Relaxed crystal structures

Lu2ScB3O9 (C2/c), relaxed in r2SCAN:
{"group": "C2/c", "cell": {"a": 10.922, "b": 6.422, "c": 9.354, "beta": 112.24}, "sites": [["Sc", "4c", 0.25, 0.25, 0], ["Lu", "8f", 0.0846, 0.2566, 0.4981], ["B", "8f", 0.1242, 0.0386, 0.2471], ["B", "4e", 0, 0.676, 0.25], ["O", "8f", 0.131, 0.0958, 0.0996], ["O", "8f", 0.2267, 0.0911, 0.3911], ["O", "8f", 0.0512, 0.567, 0.3943], ["O", "8f", 0.3872, 0.308, 0.2504], ["O", "4e", 0, 0.1379, 0.25]]}
